Relaxed structures: Cmcm YGe(010) on P-3m1 MgCl2(0001)

8 cells of YGe(010) on 12 of MgCl2(0001), with [20-1] along [5-4-10]; the film is strained by +1.6% and −0.9% in the plane and +0.0% along its normal. The learned potential PET-MAD placed the film on the substrate, for up to three pairs of terminations. DFT then relaxed up to 6 Å on each side of the interface, with the rest of the substrate held and the rest of the film rigid, and the same atoms of each slab alone.

The interface (96 Cl, 48 Ge, 48 Mg and 48 Y atoms), relaxed in r2SCAN+rVV10:
240
Lattice="-1.8074 9.3914 0 -14.459 0 0 0 0 50.4" pbc="T T F"
Cl -12.655 1.04 6.916
Cl -9.04 1.04 6.916
Cl -5.426 1.04 6.916
Cl -1.811 1.04 6.916
Cl -14.463 4.17 6.916
Cl -10.848 4.17 6.916
Cl -7.233 4.17 6.916
Cl -3.618 4.17 6.916
Cl -12.655 7.301 6.916
Cl -9.04 7.301 6.916
Cl -5.426 7.301 6.916
Cl -1.811 7.301 6.916
Mg -12.658 3.126 8.294
Mg -9.043 3.126 8.294
Mg -5.429 3.126 8.294
Mg -1.814 3.126 8.294
Mg -14.466 6.256 8.294
Mg -10.851 6.256 8.294
Mg -7.236 6.256 8.294
Mg -3.621 6.256 8.294
Mg -12.658 9.387 8.294
Mg -9.043 9.387 8.294
Mg -5.429 9.387 8.294
Mg -1.814 9.387 8.294
Cl -14.464 2.082 9.659
Cl -10.849 2.082 9.659
Cl -7.234 2.082 9.659
Cl -3.62 2.082 9.659
Cl -12.656 5.213 9.659
Cl -9.042 5.213 9.659
Cl -5.427 5.213 9.659
Cl -1.812 5.213 9.659
Cl -14.464 8.343 9.659
Cl -10.849 8.343 9.659
Cl -7.234 8.343 9.659
Cl -3.62 8.343 9.659
Cl -12.652 1.044 12.752
Cl -9.037 1.044 12.752
Cl -5.422 1.044 12.752
Cl -1.807 1.044 12.752
Cl -14.459 4.174 12.752
Cl -10.844 4.174 12.752
Cl -7.229 4.174 12.752
Cl -3.615 4.174 12.752
Cl -12.652 7.304 12.752
Cl -9.037 7.304 12.752
Cl -5.422 7.304 12.752
Cl -1.807 7.304 12.752
Mg -10.844 0 14.118
Mg -7.23 0 14.118
Mg -3.615 0 14.118
Mg 0 0 14.118
Mg -12.652 3.131 14.118
Mg -9.037 3.131 14.118
Mg -5.422 3.131 14.118
Mg -1.807 3.131 14.118
Mg -14.459 6.261 14.118
Mg -10.844 6.261 14.118
Mg -7.229 6.261 14.118
Mg -3.615 6.261 14.118
Cl -14.459 2.087 15.484
Cl -10.844 2.087 15.484
Cl -7.229 2.087 15.484
Cl -3.615 2.087 15.484
Cl -12.652 5.218 15.484
Cl -9.037 5.218 15.484
Cl -5.422 5.218 15.484
Cl -1.807 5.218 15.484
Cl -14.459 8.348 15.484
Cl -10.844 8.348 15.484
Cl -7.229 8.348 15.484
Cl -3.615 8.348 15.484
Cl -12.652 1.044 18.596
Cl -9.037 1.044 18.596
Cl -5.422 1.044 18.596
Cl -1.807 1.044 18.596
Cl -14.459 4.174 18.596
Cl -10.844 4.174 18.596
Cl -7.229 4.174 18.596
Cl -3.615 4.174 18.596
Cl -12.652 7.304 18.596
Cl -9.037 7.304 18.596
Cl -5.422 7.304 18.596
Cl -1.807 7.304 18.596
Mg -10.844 0 19.963
Mg -7.23 0 19.963
Mg -3.615 0 19.963
Mg 0 0 19.963
Mg -12.652 3.131 19.963
Mg -9.037 3.131 19.963
Mg -5.422 3.131 19.963
Mg -1.807 3.131 19.963
Mg -14.459 6.261 19.963
Mg -10.844 6.261 19.963
Mg -7.229 6.261 19.963
Mg -3.615 6.261 19.963
Cl -14.459 2.087 21.329
Cl -10.844 2.087 21.329
Cl -7.229 2.087 21.329
Cl -3.615 2.087 21.329
Cl -12.652 5.218 21.329
Cl -9.037 5.218 21.329
Cl -5.422 5.218 21.329
Cl -1.807 5.218 21.329
Cl -14.459 8.348 21.329
Cl -10.844 8.348 21.329
Cl -7.229 8.348 21.329
Cl -3.615 8.348 21.329
Cl -12.631 1.047 24.198
Cl -14.486 4.172 24.207
Cl -12.594 7.316 24.229
Cl -1.858 7.311 24.249
Cl -1.85 1.068 24.311
Cl -10.778 4.177 24.294
Cl -8.994 1.043 24.363
Cl -5.415 1.056 24.4
Cl -7.23 4.164 24.403
Cl -3.626 4.209 24.351
Cl -9.024 7.299 24.39
Cl -5.409 7.34 24.37
Mg -12.655 3.138 25.546
Mg -14.445 6.277 25.524
Mg -14.436 0.024 25.577
Mg -12.672 9.389 25.619
Mg -1.782 3.162 25.667
Mg -10.868 6.244 25.692
Mg -7.203 6.267 25.732
Mg -3.594 6.296 25.729
Mg -3.6 0.033 25.76
Mg -9.05 3.107 25.757
Mg -5.404 3.158 25.751
Mg -9.023 9.375 25.761
Cl -12.703 5.202 26.926
Cl -14.462 8.327 26.908
Cl -14.409 2.087 26.957
Cl -10.927 2.08 27.015
Cl -1.731 5.26 27.032
Cl -7.207 2.05 27.148
Cl -3.575 2.179 27.111
Cl -9.057 5.19 27.135
Cl -5.393 5.273 27.107
Cl -10.912 8.333 27.095
Cl -7.192 8.333 27.127
Cl -3.548 8.428 27.088
Y -6.77 1.185 30.203
Y -12.402 2.341 30.19
Y -3.605 3.481 30.202
Y -9.242 4.71 30.203
Y -14.906 5.851 30.195
Y -6.094 7.027 30.198
Y -11.716 8.222 30.193
Y -2.933 9.356 30.201
Ge -3.95 0.56 30.618
Ge -9.579 1.768 30.608
Ge -0.78 2.913 30.587
Ge -6.426 4.1 30.627
Ge -12.067 5.284 30.583
Ge -3.274 6.425 30.607
Ge -8.905 7.633 30.633
Ge -14.555 8.796 30.572
Ge -11.167 0.58 32.477
Ge -2.359 1.738 32.483
Ge -8.006 2.938 32.48
Ge -13.656 4.099 32.48
Ge -4.843 5.264 32.479
Ge -10.489 6.455 32.48
Ge -1.684 7.615 32.484
Ge -7.329 8.801 32.479
Y -13.99 1.165 33.041
Y -10.835 3.516 33.048
Y -2.018 4.678 33.042
Y -13.318 7.037 33.043
Y -4.508 8.195 33.048
Y -8.346 0 33.053
Y -5.182 2.335 33.055
Y -7.663 5.869 33.057
Y -11.169 0.578 35.436
Y -2.358 1.752 35.436
Y -8.006 2.926 35.436
Y -13.654 4.1 35.436
Y -4.843 5.274 35.436
Y -10.491 6.447 35.436
Y -1.68 7.621 35.436
Y -7.328 8.795 35.436
Ge -13.993 1.165 36.011
Ge -5.182 2.339 36.011
Ge -10.83 3.513 36.011
Ge -2.019 4.687 36.011
Ge -7.667 5.861 36.011
Ge -13.315 7.034 36.011
Ge -4.504 8.208 36.011
Ge -10.152 9.382 36.011
Ge -6.764 1.165 37.821
Ge -12.412 2.339 37.821
Ge -3.601 3.513 37.821
Ge -9.249 4.687 37.821
Ge -14.897 5.861 37.821
Ge -6.086 7.034 37.821
Ge -11.734 8.208 37.821
Ge -2.923 9.382 37.821
Y -3.94 0.578 38.395
Y -9.588 1.752 38.395
Y -0.777 2.926 38.395
Y -6.425 4.1 38.395
Y -12.073 5.274 38.395
Y -3.262 6.447 38.395
Y -8.91 7.621 38.395
Y -14.558 8.795 38.395
Y -6.768 1.164 40.77
Y -12.416 2.338 40.77
Y -3.605 3.512 40.77
Y -9.253 4.686 40.77
Y -14.901 5.86 40.77
Y -6.09 7.034 40.77
Y -11.738 8.208 40.77
Y -2.927 9.382 40.77
Ge -3.945 0.581 41.356
Ge -9.593 1.755 41.356
Ge -0.782 2.929 41.356
Ge -6.43 4.103 41.356
Ge -12.078 5.277 41.356
Ge -3.267 6.451 41.356
Ge -8.915 7.625 41.356
Ge -14.563 8.799 41.356
Ge -11.177 0.576 43.205
Ge -2.366 1.75 43.205
Ge -8.014 2.924 43.205
Ge -13.662 4.097 43.205
Ge -4.851 5.271 43.205
Ge -10.499 6.445 43.205
Ge -1.688 7.619 43.205
Ge -7.336 8.793 43.205
Y -14.001 1.162 43.636
Y -5.19 2.336 43.636
Y -10.838 3.51 43.636
Y -2.027 4.684 43.636
Y -7.675 5.858 43.636
Y -13.323 7.032 43.636
Y -4.512 8.206 43.636
Y -10.16 9.38 43.636

The strained slab of Cmcm YGe(010) alone (48 Ge and 48 Y atoms), relaxed in r2SCAN+rVV10:
96
Lattice="-1.8074 9.3914 0 -14.459 0 0 0 0 26.88" pbc="T T F"
Y -1.109 0.004 6.715
Y -6.757 1.178 6.715
Y -12.405 2.352 6.715
Y -3.594 3.526 6.715
Y -9.242 4.7 6.715
Y -14.89 5.874 6.715
Y -6.079 7.048 6.715
Y -11.727 8.222 6.715
Ge -3.933 0.592 7.132
Ge -9.581 1.766 7.132
Ge -0.77 2.939 7.132
Ge -6.418 4.113 7.132
Ge -12.066 5.287 7.132
Ge -3.255 6.461 7.132
Ge -8.903 7.635 7.132
Ge -14.551 8.809 7.132
Ge -11.163 0.591 9.006
Ge -2.352 1.765 9.006
Ge -8 2.939 9.006
Ge -13.648 4.113 9.006
Ge -4.837 5.287 9.006
Ge -10.485 6.46 9.006
Ge -1.674 7.634 9.006
Ge -7.322 8.808 9.006
Y -8.338 0.004 9.572
Y -13.986 1.178 9.572
Y -5.175 2.352 9.572
Y -10.824 3.526 9.572
Y -2.013 4.7 9.572
Y -7.661 5.874 9.572
Y -13.309 7.048 9.572
Y -4.498 8.222 9.572
Y -11.161 0.591 11.96
Y -2.35 1.765 11.96
Y -7.998 2.939 11.96
Y -13.646 4.113 11.96
Y -4.835 5.287 11.96
Y -10.483 6.461 11.96
Y -1.673 7.635 11.96
Y -7.321 8.808 11.96
Ge -8.337 0.004 12.535
Ge -13.985 1.178 12.535
Ge -5.174 2.352 12.535
Ge -10.822 3.526 12.535
Ge -2.011 4.7 12.535
Ge -7.66 5.874 12.535
Ge -13.308 7.048 12.535
Ge -4.497 8.222 12.535
Ge -1.108 0.004 14.344
Ge -6.756 1.178 14.344
Ge -12.404 2.352 14.344
Ge -3.593 3.526 14.344
Ge -9.241 4.7 14.344
Ge -14.889 5.874 14.344
Ge -6.078 7.048 14.344
Ge -11.726 8.222 14.344
Y -3.932 0.591 14.919
Y -9.58 1.765 14.919
Y -0.769 2.939 14.919
Y -6.417 4.113 14.919
Y -12.065 5.287 14.919
Y -3.254 6.461 14.919
Y -8.902 7.635 14.919
Y -14.55 8.808 14.919
Y -1.112 0.003 17.294
Y -6.76 1.177 17.294
Y -12.408 2.351 17.294
Y -3.597 3.525 17.294
Y -9.245 4.699 17.294
Y -14.893 5.873 17.294
Y -6.082 7.047 17.294
Y -11.73 8.221 17.294
Ge -3.937 0.594 17.88
Ge -9.585 1.768 17.88
Ge -0.774 2.942 17.88
Ge -6.422 4.116 17.88
Ge -12.07 5.29 17.88
Ge -3.259 6.464 17.88
Ge -8.907 7.638 17.88
Ge -14.555 8.812 17.88
Ge -11.169 0.589 19.729
Ge -2.358 1.763 19.729
Ge -8.006 2.937 19.729
Ge -13.654 4.111 19.729
Ge -4.843 5.284 19.729
Ge -10.491 6.458 19.729
Ge -1.68 7.632 19.729
Ge -7.328 8.806 19.729
Y -8.345 0.001 20.16
Y -13.993 1.175 20.16
Y -5.182 2.349 20.16
Y -10.83 3.523 20.16
Y -2.019 4.697 20.16
Y -7.668 5.871 20.16
Y -13.316 7.045 20.16
Y -4.505 8.219 20.16

The interface (96 Cl, 48 Ge, 48 Mg and 48 Y atoms), relaxed in r2SCAN+rVV10:
240
Lattice="-1.8074 9.3914 0 -14.459 0 0 0 0 51.2" pbc="T T F"
Cl -12.655 1.04 6.819
Cl -9.04 1.04 6.819
Cl -5.426 1.04 6.819
Cl -1.811 1.04 6.819
Cl -14.463 4.17 6.819
Cl -10.848 4.17 6.819
Cl -7.233 4.17 6.819
Cl -3.618 4.17 6.819
Cl -12.655 7.301 6.819
Cl -9.04 7.301 6.819
Cl -5.426 7.301 6.819
Cl -1.811 7.301 6.819
Mg -12.658 3.126 8.197
Mg -9.043 3.126 8.197
Mg -5.429 3.126 8.197
Mg -1.814 3.126 8.197
Mg -14.466 6.256 8.197
Mg -10.851 6.256 8.197
Mg -7.236 6.256 8.197
Mg -3.621 6.256 8.197
Mg -12.658 9.387 8.197
Mg -9.043 9.387 8.197
Mg -5.429 9.387 8.197
Mg -1.814 9.387 8.197
Cl -14.464 2.082 9.562
Cl -10.849 2.082 9.562
Cl -7.234 2.082 9.562
Cl -3.62 2.082 9.562
Cl -12.656 5.213 9.562
Cl -9.042 5.213 9.562
Cl -5.427 5.213 9.562
Cl -1.812 5.213 9.562
Cl -14.464 8.343 9.562
Cl -10.849 8.343 9.562
Cl -7.234 8.343 9.562
Cl -3.62 8.343 9.562
Cl -12.652 1.044 12.655
Cl -9.037 1.044 12.655
Cl -5.422 1.044 12.655
Cl -1.807 1.044 12.655
Cl -14.459 4.174 12.655
Cl -10.844 4.174 12.655
Cl -7.229 4.174 12.655
Cl -3.615 4.174 12.655
Cl -12.652 7.304 12.655
Cl -9.037 7.304 12.655
Cl -5.422 7.304 12.655
Cl -1.807 7.304 12.655
Mg -10.844 0 14.021
Mg -7.23 0 14.021
Mg -3.615 0 14.021
Mg 0 0 14.021
Mg -12.652 3.131 14.021
Mg -9.037 3.131 14.021
Mg -5.422 3.131 14.021
Mg -1.807 3.131 14.021
Mg -14.459 6.261 14.021
Mg -10.844 6.261 14.021
Mg -7.229 6.261 14.021
Mg -3.615 6.261 14.021
Cl -14.459 2.087 15.387
Cl -10.844 2.087 15.387
Cl -7.229 2.087 15.387
Cl -3.615 2.087 15.387
Cl -12.652 5.218 15.387
Cl -9.037 5.218 15.387
Cl -5.422 5.218 15.387
Cl -1.807 5.218 15.387
Cl -14.459 8.348 15.387
Cl -10.844 8.348 15.387
Cl -7.229 8.348 15.387
Cl -3.615 8.348 15.387
Cl -12.652 1.044 18.5
Cl -9.037 1.044 18.5
Cl -5.422 1.044 18.5
Cl -1.807 1.044 18.5
Cl -14.459 4.174 18.5
Cl -10.844 4.174 18.5
Cl -7.229 4.174 18.5
Cl -3.615 4.174 18.5
Cl -12.652 7.304 18.5
Cl -9.037 7.304 18.5
Cl -5.422 7.304 18.5
Cl -1.807 7.304 18.5
Mg -10.844 0 19.866
Mg -7.23 0 19.866
Mg -3.615 0 19.866
Mg 0 0 19.866
Mg -12.652 3.131 19.866
Mg -9.037 3.131 19.866
Mg -5.422 3.131 19.866
Mg -1.807 3.131 19.866
Mg -14.459 6.261 19.866
Mg -10.844 6.261 19.866
Mg -7.229 6.261 19.866
Mg -3.615 6.261 19.866
Cl -14.459 2.087 21.232
Cl -10.844 2.087 21.232
Cl -7.229 2.087 21.232
Cl -3.615 2.087 21.232
Cl -12.652 5.218 21.232
Cl -9.037 5.218 21.232
Cl -5.422 5.218 21.232
Cl -1.807 5.218 21.232
Cl -14.459 8.348 21.232
Cl -10.844 8.348 21.232
Cl -7.229 8.348 21.232
Cl -3.615 8.348 21.232
Cl -12.674 1.005 24.164
Cl -14.492 4.14 24.183
Cl -10.806 4.139 24.204
Cl -12.647 7.264 24.166
Cl -1.842 7.275 24.214
Cl -8.974 1.019 24.273
Cl -1.843 1.013 24.255
Cl -3.66 4.135 24.312
Cl -8.977 7.282 24.347
Cl -5.446 0.997 24.409
Cl -7.208 4.142 24.398
Cl -5.47 7.256 24.375
Mg -12.657 3.098 25.513
Mg -14.46 6.234 25.536
Mg -12.662 9.354 25.514
Mg -1.802 3.11 25.615
Mg -10.862 6.222 25.567
Mg -1.805 9.37 25.578
Mg -9.065 3.089 25.667
Mg -3.603 6.234 25.657
Mg -5.405 9.357 25.709
Mg -5.414 3.085 25.768
Mg -7.24 6.209 25.802
Mg -9.064 9.343 25.761
Cl -10.898 2.017 26.905
Cl -14.432 2.079 26.939
Cl -12.667 5.159 26.893
Cl -14.447 8.312 26.91
Cl -9.132 5.179 27.049
Cl -1.769 5.222 26.965
Cl -10.932 8.288 26.958
Cl -3.564 8.339 26.997
Cl -7.293 2.055 27.142
Cl -3.551 2.053 27.052
Cl -5.365 5.164 27.13
Cl -7.226 8.301 27.178
Ge -13.836 0.371 30.523
Ge -5.02 1.559 30.518
Ge -10.666 2.738 30.514
Ge -1.866 3.886 30.522
Ge -7.505 5.082 30.517
Ge -13.156 6.254 30.525
Ge -4.348 7.418 30.52
Ge -9.987 8.604 30.515
Y -7.168 8.02 30.648
Y -2.199 0.962 30.739
Y -7.839 2.144 30.663
Y -13.497 3.309 30.731
Y -4.689 4.497 30.697
Y -10.328 5.664 30.718
Y -1.522 6.827 30.736
Y -12.817 9.183 30.736
Y -13.835 0.377 33.329
Y -5.027 1.551 33.321
Y -10.668 2.726 33.323
Y -1.863 3.899 33.327
Y -7.508 5.076 33.32
Y -13.156 6.246 33.329
Y -4.351 7.42 33.325
Y -9.989 8.598 33.321
Ge -2.202 0.964 33.956
Ge -7.847 2.14 33.952
Ge -13.495 3.312 33.954
Ge -4.686 4.486 33.954
Ge -10.331 5.662 33.953
Ge -1.524 6.833 33.955
Ge -7.17 8.009 33.953
Ge -12.815 9.183 33.954
Ge -9.429 0.965 35.721
Ge -0.618 2.139 35.721
Ge -6.266 3.313 35.721
Ge -11.914 4.486 35.721
Ge -3.103 5.66 35.721
Ge -8.751 6.834 35.721
Ge -14.399 8.008 35.721
Ge -5.588 9.182 35.721
Y -6.605 0.378 36.296
Y -12.253 1.552 36.296
Y -3.442 2.726 36.296
Y -9.09 3.899 36.296
Y -14.738 5.073 36.296
Y -5.927 6.247 36.296
Y -11.575 7.421 36.296
Y -2.764 8.595 36.296
Y -9.429 0.965 38.681
Y -0.618 2.139 38.681
Y -6.266 3.313 38.681
Y -11.914 4.486 38.681
Y -3.103 5.66 38.681
Y -8.751 6.834 38.681
Y -14.399 8.008 38.681
Y -5.588 9.182 38.681
Ge -6.605 0.378 39.256
Ge -12.253 1.552 39.256
Ge -3.442 2.726 39.256
Ge -9.09 3.899 39.256
Ge -14.738 5.073 39.256
Ge -5.927 6.247 39.256
Ge -11.575 7.421 39.256
Ge -2.764 8.595 39.256
Ge -13.832 0.373 41.026
Ge -5.021 1.547 41.026
Ge -10.67 2.721 41.026
Ge -1.859 3.895 41.026
Ge -7.506 5.069 41.026
Ge -13.155 6.243 41.026
Ge -4.344 7.417 41.026
Ge -9.992 8.591 41.026
Y -2.199 0.957 41.639
Y -7.847 2.131 41.639
Y -13.495 3.305 41.639
Y -4.684 4.479 41.639
Y -10.332 5.653 41.639
Y -1.521 6.827 41.639
Y -7.169 8.001 41.639
Y -12.817 9.175 41.639
Y -13.841 0.367 44.222
Y -5.03 1.541 44.222
Y -10.678 2.715 44.222
Y -1.867 3.889 44.222
Y -7.516 5.063 44.222
Y -13.164 6.237 44.222
Y -4.353 7.411 44.222
Y -10.001 8.585 44.222
Ge -2.208 0.955 44.462
Ge -7.856 2.128 44.462
Ge -13.504 3.302 44.462
Ge -4.693 4.476 44.462
Ge -10.341 5.65 44.462
Ge -1.53 6.824 44.462
Ge -7.178 7.998 44.462
Ge -12.826 9.172 44.462

The strained slab of Cmcm YGe(010) alone (48 Ge and 48 Y atoms), relaxed in r2SCAN+rVV10:
96
Lattice="-1.8074 9.3914 0 -14.459 0 0 0 0 28" pbc="T T F"
Ge -13.835 0.378 7.024
Ge -5.024 1.552 7.023
Ge -10.672 2.726 7.024
Ge -1.861 3.899 7.024
Ge -7.51 5.073 7.023
Ge -13.158 6.247 7.024
Ge -4.347 7.421 7.024
Ge -9.995 8.595 7.024
Y -2.2 0.965 7.248
Y -7.848 2.139 7.247
Y -13.496 3.313 7.247
Y -4.685 4.487 7.247
Y -10.333 5.66 7.248
Y -1.522 6.834 7.248
Y -7.17 8.008 7.247
Y -12.818 9.182 7.248
Y -13.833 0.38 9.836
Y -5.022 1.554 9.836
Y -10.67 2.728 9.836
Y -1.859 3.902 9.836
Y -7.507 5.075 9.836
Y -13.155 6.249 9.836
Y -4.344 7.423 9.836
Y -9.992 8.597 9.836
Ge -2.198 0.967 10.469
Ge -7.846 2.141 10.469
Ge -13.494 3.315 10.469
Ge -4.683 4.489 10.469
Ge -10.331 5.663 10.469
Ge -1.52 6.837 10.469
Ge -7.168 8.011 10.469
Ge -12.816 9.184 10.469
Ge -9.428 0.968 12.236
Ge -0.617 2.142 12.236
Ge -6.265 3.316 12.236
Ge -11.913 4.49 12.236
Ge -3.102 5.664 12.236
Ge -8.75 6.838 12.236
Ge -14.398 8.012 12.236
Ge -5.587 9.185 12.236
Y -6.604 0.381 12.811
Y -12.252 1.555 12.811
Y -3.441 2.729 12.811
Y -9.089 3.903 12.811
Y -14.737 5.077 12.811
Y -5.926 6.251 12.811
Y -11.574 7.425 12.811
Y -2.763 8.598 12.811
Y -9.428 0.968 15.196
Y -0.617 2.142 15.196
Y -6.265 3.316 15.196
Y -11.913 4.49 15.196
Y -3.102 5.664 15.196
Y -8.75 6.838 15.196
Y -14.398 8.012 15.196
Y -5.587 9.185 15.196
Ge -6.604 0.381 15.771
Ge -12.252 1.555 15.771
Ge -3.441 2.729 15.771
Ge -9.089 3.903 15.771
Ge -14.737 5.077 15.771
Ge -5.926 6.251 15.771
Ge -11.574 7.425 15.771
Ge -2.763 8.598 15.771
Ge -13.831 0.377 17.541
Ge -5.02 1.551 17.541
Ge -10.668 2.725 17.541
Ge -1.857 3.899 17.541
Ge -7.505 5.072 17.541
Ge -13.153 6.246 17.541
Ge -4.342 7.42 17.541
Ge -9.99 8.594 17.541
Y -2.198 0.961 18.154
Y -7.846 2.135 18.154
Y -13.494 3.309 18.154
Y -4.683 4.482 18.154
Y -10.331 5.657 18.154
Y -1.52 6.83 18.154
Y -7.168 8.004 18.154
Y -12.816 9.178 18.154
Y -13.84 0.371 20.738
Y -5.029 1.545 20.738
Y -10.677 2.719 20.738
Y -1.866 3.893 20.738
Y -7.514 5.066 20.738
Y -13.162 6.24 20.738
Y -4.351 7.414 20.738
Y -9.999 8.588 20.738
Ge -2.206 0.958 20.977
Ge -7.854 2.132 20.977
Ge -13.502 3.306 20.977
Ge -4.691 4.48 20.977
Ge -10.339 5.654 20.977
Ge -1.528 6.828 20.977
Ge -7.176 8.002 20.977
Ge -12.824 9.175 20.977
